Relaxed point defects in BaCu2Sb2 (P4/nmm)

Each is one defect in a periodic cell, named by the atoms that it adds and removes. Nearby atoms may have rearranged, and its site needn't be the most stable one. Unless it was free, the lattice is the bulk crystal's, which may come from another functional.

One Cu vacancy (Ba10Cu19Sb20), relaxed in r2SCAN:
49
Lattice="-4.6956 -9.3913 0 -9.3913 4.6956 0 0 9.3913 -10.7136" pbc="T T T"
Cu -5.893 10.471 -10.698
Cu -10.532 10.682 -10.699
Sb -10.571 3.401 -9.399
Sb -5.876 3.531 -9.362
Sb -5.866 8.168 -9.361
Sb -10.569 8.349 -9.408
Sb -1.186 8.279 -9.359
Ba -3.465 1.186 -8.248
Ba -8.284 5.863 -8.248
Ba -8.231 1.163 -8.127
Ba -3.515 5.882 -8.131
Ba -8.218 10.561 -8.138
Cu -10.57 8.244 -6.757
Cu -5.869 -1.155 -6.714
Cu -10.566 3.487 -6.748
Cu -5.878 3.536 -6.728
Cu -5.878 8.196 -6.718
Sb -5.855 -3.513 -5.358
Sb -3.517 -1.163 -5.379
Sb -5.856 1.201 -5.357
Sb -8.225 3.535 -5.362
Sb -3.53 3.528 -5.364
Sb -10.578 5.872 -5.394
Sb -8.222 8.194 -5.363
Sb -8.228 -1.182 -5.338
Sb -10.561 1.139 -5.338
Sb -5.89 5.864 -5.337
Cu -8.196 -3.526 -3.966
Cu -12.903 1.162 -4.001
Cu -8.211 1.178 -3.994
Cu -3.524 1.186 -4
Cu -8.257 5.863 -3.965
Ba -5.87 -5.872 -2.581
Ba -5.855 -1.181 -2.584
Ba -10.578 3.533 -2.587
Ba -10.56 -1.243 -2.467
Ba -5.877 3.584 -2.475
Sb -3.465 -3.522 -1.358
Sb -8.214 1.171 -1.355
Sb -3.571 1.163 -1.357
Sb -13.041 -3.527 -1.316
Sb -8.089 -3.528 -1.315
Cu -5.973 -8.175 -0.016
Cu -8.22 -5.887 0.001
Cu -3.534 -5.873 0
Cu -5.761 -3.539 -0.024
Cu -8.214 -1.179 -0.006
Cu -3.528 -1.186 -0.001
Cu -8.232 3.509 -0.002
